Relaxed structures from a DFT study of the reaction N (adatom) + As (top layer) → N (top layer) + As (adatom) (an adatom's exchange into the top layer) on clean Si(001)-2×1, with its top layer of As

They can include metastable forms and reference structures, such as a clean host or a free molecule. Learned potentials proposed many of the starting structures, and made any amorphous part.

A slab (As16H32NSi96, net moment 1 μB), relaxed in r2SCAN+rVV10 with the first 64 atoms held:
145
Lattice="15.3748 0 0 0 15.3748 0 0 0 22.5" pbc="T T F"
H 1.922 0.789 6
H 5.766 0.789 6
H 9.609 0.789 6
H 13.453 0.789 6
H 1.922 3.055 6
H 5.766 3.055 6
H 9.609 3.055 6
H 13.453 3.055 6
H 1.922 4.633 6
H 5.766 4.633 6
H 9.609 4.633 6
H 13.453 4.633 6
H 1.922 6.899 6
H 5.766 6.899 6
H 9.609 6.899 6
H 13.453 6.899 6
H 1.922 8.476 6
H 5.766 8.476 6
H 9.609 8.476 6
H 13.453 8.476 6
H 1.922 10.742 6
H 5.766 10.742 6
H 9.609 10.742 6
H 13.453 10.742 6
H 1.922 12.32 6
H 5.766 12.32 6
H 9.609 12.32 6
H 13.453 12.32 6
H 1.922 14.586 6
H 5.766 14.586 6
H 9.609 14.586 6
H 13.453 14.586 6
Si 1.922 1.922 6.968
Si 5.766 1.922 6.968
Si 9.609 1.922 6.968
Si 13.453 1.922 6.968
Si 1.922 5.766 6.968
Si 5.766 5.766 6.968
Si 9.609 5.766 6.968
Si 13.453 5.766 6.968
Si 1.922 9.609 6.968
Si 5.766 9.609 6.968
Si 9.609 9.609 6.968
Si 13.453 9.609 6.968
Si 1.922 13.453 6.968
Si 5.766 13.453 6.968
Si 9.609 13.453 6.968
Si 13.453 13.453 6.968
Si 0 1.922 8.327
Si 3.844 1.922 8.327
Si 7.687 1.922 8.327
Si 11.531 1.922 8.327
Si 0 5.766 8.327
Si 3.844 5.766 8.327
Si 7.687 5.766 8.327
Si 11.531 5.766 8.327
Si 0 9.609 8.327
Si 3.844 9.609 8.327
Si 7.687 9.609 8.327
Si 11.531 9.609 8.327
Si 0 13.453 8.327
Si 3.844 13.453 8.327
Si 7.687 13.453 8.327
Si 11.531 13.453 8.327
Si 3.886 0 9.68
Si 7.644 0 9.68
Si 15.337 -0.001 9.681
Si 3.897 3.845 9.686
Si 7.652 3.846 9.688
Si 11.583 3.843 9.682
Si 15.345 3.841 9.679
Si 3.897 7.685 9.696
Si 7.642 7.687 9.694
Si 11.558 7.686 9.701
Si 15.331 7.687 9.685
Si 3.859 11.541 9.663
Si 7.643 11.532 9.681
Si 11.56 11.527 9.689
Si 15.321 11.531 9.682
Si 11.587 15.373 9.673
Si 1.924 0.002 10.933
Si 1.932 3.846 10.935
Si 9.62 3.841 10.938
Si 1.924 7.689 10.934
Si 1.908 11.533 10.932
Si 9.621 15.36 10.909
Si 9.591 7.686 10.972
Si 9.598 11.501 10.954
Si 5.763 0.01 11.143
Si 13.47 3.829 11.139
Si 13.444 11.523 11.15
Si 5.731 11.577 11.097
Si 13.461 15.365 11.145
Si 5.777 3.859 11.162
Si 5.778 7.714 11.18
Si 13.451 7.681 11.154
Si 1.932 1.924 12.229
Si 9.632 1.9 12.208
Si 1.942 5.768 12.232
Si 1.901 9.613 12.23
Si 9.618 13.445 12.212
Si 1.919 13.455 12.228
Si 9.643 5.751 12.269
Si 9.565 9.596 12.297
Si 5.709 9.702 12.515
Si 5.77 1.924 12.563
Si 13.471 1.909 12.558
Si 13.488 5.742 12.552
Si 5.787 5.774 12.606
Si 13.436 9.605 12.571
Si 13.455 13.445 12.563
Si 5.758 13.466 12.554
Si 7.878 1.841 13.712
Si 0.182 1.921 13.744
Si 3.681 1.923 13.748
Si 11.379 1.887 13.729
Si 0.191 5.764 13.743
Si 0.154 9.609 13.746
Si 3.655 9.629 13.733
Si 11.363 13.435 13.735
Si 0.169 13.453 13.743
Si 3.67 13.455 13.742
Si 7.863 13.475 13.718
Si 7.89 5.53 13.78
Si 11.426 5.729 13.756
Si 3.685 5.771 13.76
Si 11.353 9.582 13.769
Si 7.727 9.785 13.753
N 7.524 8.429 14.76
As 0.646 0 15.171
As 3.203 0 15.171
As 8.373 3.667 15.188
As 0.651 3.843 15.173
As 3.207 3.843 15.178
As 10.936 3.786 15.172
As 11.128 7.628 15.211
As 0.647 7.688 15.17
As 3.209 7.705 15.168
As 0.632 11.534 15.171
As 3.188 11.537 15.171
As 10.884 11.532 15.178
As 8.328 11.629 15.181
As 8.334 15.349 15.159
As 10.894 15.351 15.165
As 8.573 7.22 15.456

A slab (As16H32NSi96, net moment 1 μB), relaxed in r2SCAN+rVV10 with the first 64 atoms held:
145
Lattice="15.3748 0 0 0 15.3748 0 0 0 22.5" pbc="T T F"
H 1.922 0.789 6
H 5.766 0.789 6
H 9.609 0.789 6
H 13.453 0.789 6
H 1.922 3.055 6
H 5.766 3.055 6
H 9.609 3.055 6
H 13.453 3.055 6
H 1.922 4.633 6
H 5.766 4.633 6
H 9.609 4.633 6
H 13.453 4.633 6
H 1.922 6.899 6
H 5.766 6.899 6
H 9.609 6.899 6
H 13.453 6.899 6
H 1.922 8.476 6
H 5.766 8.476 6
H 9.609 8.476 6
H 13.453 8.476 6
H 1.922 10.742 6
H 5.766 10.742 6
H 9.609 10.742 6
H 13.453 10.742 6
H 1.922 12.32 6
H 5.766 12.32 6
H 9.609 12.32 6
H 13.453 12.32 6
H 1.922 14.586 6
H 5.766 14.586 6
H 9.609 14.586 6
H 13.453 14.586 6
Si 1.922 1.922 6.968
Si 5.766 1.922 6.968
Si 9.609 1.922 6.968
Si 13.453 1.922 6.968
Si 1.922 5.766 6.968
Si 5.766 5.766 6.968
Si 9.609 5.766 6.968
Si 13.453 5.766 6.968
Si 1.922 9.609 6.968
Si 5.766 9.609 6.968
Si 9.609 9.609 6.968
Si 13.453 9.609 6.968
Si 1.922 13.453 6.968
Si 5.766 13.453 6.968
Si 9.609 13.453 6.968
Si 13.453 13.453 6.968
Si 0 1.922 8.327
Si 3.844 1.922 8.327
Si 7.687 1.922 8.327
Si 11.531 1.922 8.327
Si 0 5.766 8.327
Si 3.844 5.766 8.327
Si 7.687 5.766 8.327
Si 11.531 5.766 8.327
Si 0 9.609 8.327
Si 3.844 9.609 8.327
Si 7.687 9.609 8.327
Si 11.531 9.609 8.327
Si 0 13.453 8.327
Si 3.844 13.453 8.327
Si 7.687 13.453 8.327
Si 11.531 13.453 8.327
Si 3.887 0 9.683
Si 7.644 -0.001 9.683
Si 11.575 0 9.683
Si 15.331 0 9.683
Si 3.884 3.841 9.678
Si 7.652 3.846 9.69
Si 11.566 3.846 9.69
Si 15.335 3.841 9.678
Si 3.887 7.686 9.681
Si 7.647 7.688 9.689
Si 11.571 7.688 9.689
Si 15.332 7.686 9.681
Si 3.88 11.536 9.673
Si 7.656 11.526 9.693
Si 11.562 11.526 9.693
Si 15.339 11.536 9.673
Si 1.922 0.002 10.932
Si 1.922 3.843 10.93
Si 1.922 7.687 10.93
Si 1.922 11.536 10.93
Si 9.609 15.367 10.931
Si 9.609 3.863 10.963
Si 9.609 7.685 10.951
Si 9.609 11.492 10.979
Si 5.759 3.837 11.139
Si 13.459 3.837 11.139
Si 5.762 7.688 11.149
Si 13.456 7.688 11.149
Si 13.465 11.55 11.127
Si 5.754 11.55 11.127
Si 5.765 0.002 11.151
Si 13.453 0.002 11.151
Si 1.922 1.923 12.229
Si 9.609 1.917 12.227
Si 1.922 5.765 12.225
Si 1.922 9.612 12.221
Si 9.609 13.444 12.234
Si 1.922 13.456 12.228
Si 9.609 5.787 12.284
Si 9.609 9.563 12.313
Si 5.726 9.638 12.527
Si 13.492 9.638 12.527
Si 5.765 1.923 12.567
Si 13.453 1.923 12.567
Si 5.753 5.751 12.55
Si 13.466 5.751 12.55
Si 5.765 13.456 12.565
Si 13.453 13.455 12.565
Si 0.171 1.923 13.743
Si 3.673 1.923 13.743
Si 7.86 1.911 13.743
Si 11.359 1.91 13.743
Si 0.173 5.764 13.738
Si 3.67 5.764 13.738
Si 0.179 9.617 13.737
Si 3.664 9.617 13.737
Si 7.768 9.648 13.747
Si 11.45 9.648 13.747
Si 7.856 13.448 13.748
Si 11.362 13.447 13.748
Si 0.171 13.456 13.742
Si 3.673 13.455 13.742
Si 7.813 5.734 13.76
Si 11.406 5.734 13.759
As 0.643 0.001 15.17
As 3.2 0.001 15.17
As 0.644 3.846 15.169
As 3.2 3.846 15.169
As 8.331 3.82 15.178
As 10.888 3.819 15.178
As 0.641 7.691 15.161
As 3.203 7.69 15.161
As 7.9 7.709 15.235
As 11.319 7.708 15.236
As 0.644 11.534 15.168
As 3.2 11.534 15.168
As 8.331 11.534 15.18
As 10.887 11.534 15.18
As 8.331 15.369 15.172
As 10.888 15.369 15.172
N 9.61 8.244 15.497

A slab (As16H32NSi96, net moment 1 μB), relaxed in r2SCAN+rVV10 with the first 64 atoms held:
145
Lattice="15.3748 0 0 0 15.3748 0 0 0 22.5" pbc="T T F"
H 1.922 0.789 6
H 5.766 0.789 6
H 9.609 0.789 6
H 13.453 0.789 6
H 1.922 3.055 6
H 5.766 3.055 6
H 9.609 3.055 6
H 13.453 3.055 6
H 1.922 4.633 6
H 5.766 4.633 6
H 9.609 4.633 6
H 13.453 4.633 6
H 1.922 6.899 6
H 5.766 6.899 6
H 9.609 6.899 6
H 13.453 6.899 6
H 1.922 8.476 6
H 5.766 8.476 6
H 9.609 8.476 6
H 13.453 8.476 6
H 1.922 10.742 6
H 5.766 10.742 6
H 9.609 10.742 6
H 13.453 10.742 6
H 1.922 12.32 6
H 5.766 12.32 6
H 9.609 12.32 6
H 13.453 12.32 6
H 1.922 14.586 6
H 5.766 14.586 6
H 9.609 14.586 6
H 13.453 14.586 6
Si 1.922 1.922 6.968
Si 5.766 1.922 6.968
Si 9.609 1.922 6.968
Si 13.453 1.922 6.968
Si 1.922 5.766 6.968
Si 5.766 5.766 6.968
Si 9.609 5.766 6.968
Si 13.453 5.766 6.968
Si 1.922 9.609 6.968
Si 5.766 9.609 6.968
Si 9.609 9.609 6.968
Si 13.453 9.609 6.968
Si 1.922 13.453 6.968
Si 5.766 13.453 6.968
Si 9.609 13.453 6.968
Si 13.453 13.453 6.968
Si 0 1.922 8.327
Si 3.844 1.922 8.327
Si 7.687 1.922 8.327
Si 11.531 1.922 8.327
Si 0 5.766 8.327
Si 3.844 5.766 8.327
Si 7.687 5.766 8.327
Si 11.531 5.766 8.327
Si 0 9.609 8.327
Si 3.844 9.609 8.327
Si 7.687 9.609 8.327
Si 11.531 9.609 8.327
Si 0 13.453 8.327
Si 3.844 13.453 8.327
Si 7.687 13.453 8.327
Si 11.531 13.453 8.327
Si 3.888 0 9.688
Si 7.643 0 9.689
Si 11.56 0 9.696
Si 15.324 0 9.687
Si 3.891 3.846 9.686
Si 7.654 3.848 9.692
Si 11.562 3.847 9.693
Si 15.338 3.84 9.676
Si 3.869 7.687 9.663
Si 7.647 7.687 9.679
Si 11.6 7.687 9.664
Si 15.335 7.687 9.678
Si 3.891 11.529 9.686
Si 7.654 11.526 9.692
Si 11.562 11.528 9.693
Si 15.338 11.535 9.676
Si 1.918 0 10.933
Si 1.924 3.843 10.932
Si 1.919 7.687 10.931
Si 9.639 7.687 10.891
Si 1.924 11.532 10.932
Si 9.594 0 10.963
Si 9.605 3.87 10.974
Si 9.605 11.504 10.974
Si 13.461 3.832 11.133
Si 5.735 7.687 11.109
Si 13.467 7.687 11.143
Si 13.461 11.543 11.133
Si 5.768 0 11.162
Si 13.442 0 11.161
Si 5.772 3.851 11.155
Si 5.772 11.523 11.155
Si 1.915 1.922 12.229
Si 1.921 5.766 12.226
Si 1.921 9.609 12.226
Si 1.916 13.453 12.229
Si 9.587 1.937 12.256
Si 9.628 5.824 12.253
Si 9.628 9.55 12.253
Si 9.587 13.438 12.256
Si 13.482 5.746 12.535
Si 5.743 5.795 12.544
Si 5.743 9.58 12.544
Si 13.482 9.628 12.535
Si 5.761 1.933 12.574
Si 13.442 1.927 12.574
Si 5.761 13.442 12.574
Si 13.442 13.448 12.574
Si 0.165 1.924 13.745
Si 3.666 1.924 13.743
Si 0.174 5.765 13.739
Si 3.667 5.774 13.741
Si 11.427 5.775 13.733
Si 7.822 6.053 13.7
Si 7.822 9.323 13.699
Si 0.174 9.61 13.739
Si 3.667 9.6 13.741
Si 11.427 9.599 13.734
Si 0.165 13.451 13.745
Si 3.666 13.45 13.743
Si 11.346 1.939 13.76
Si 7.836 1.992 13.774
Si 7.837 13.383 13.774
Si 11.346 13.436 13.76
N 7.964 7.687 14.447
As 0.639 0 15.17
As 3.197 0 15.17
As 8.323 0 15.189
As 10.87 0 15.178
As 0.644 3.847 15.169
As 3.201 3.848 15.168
As 10.864 3.892 15.168
As 8.322 4.032 15.156
As 0.629 7.687 15.167
As 3.19 7.687 15.17
As 11.474 7.687 15.205
As 8.322 11.343 15.156
As 0.644 11.528 15.17
As 3.201 11.527 15.167
As 10.865 11.483 15.168
As 9.111 7.685 15.965
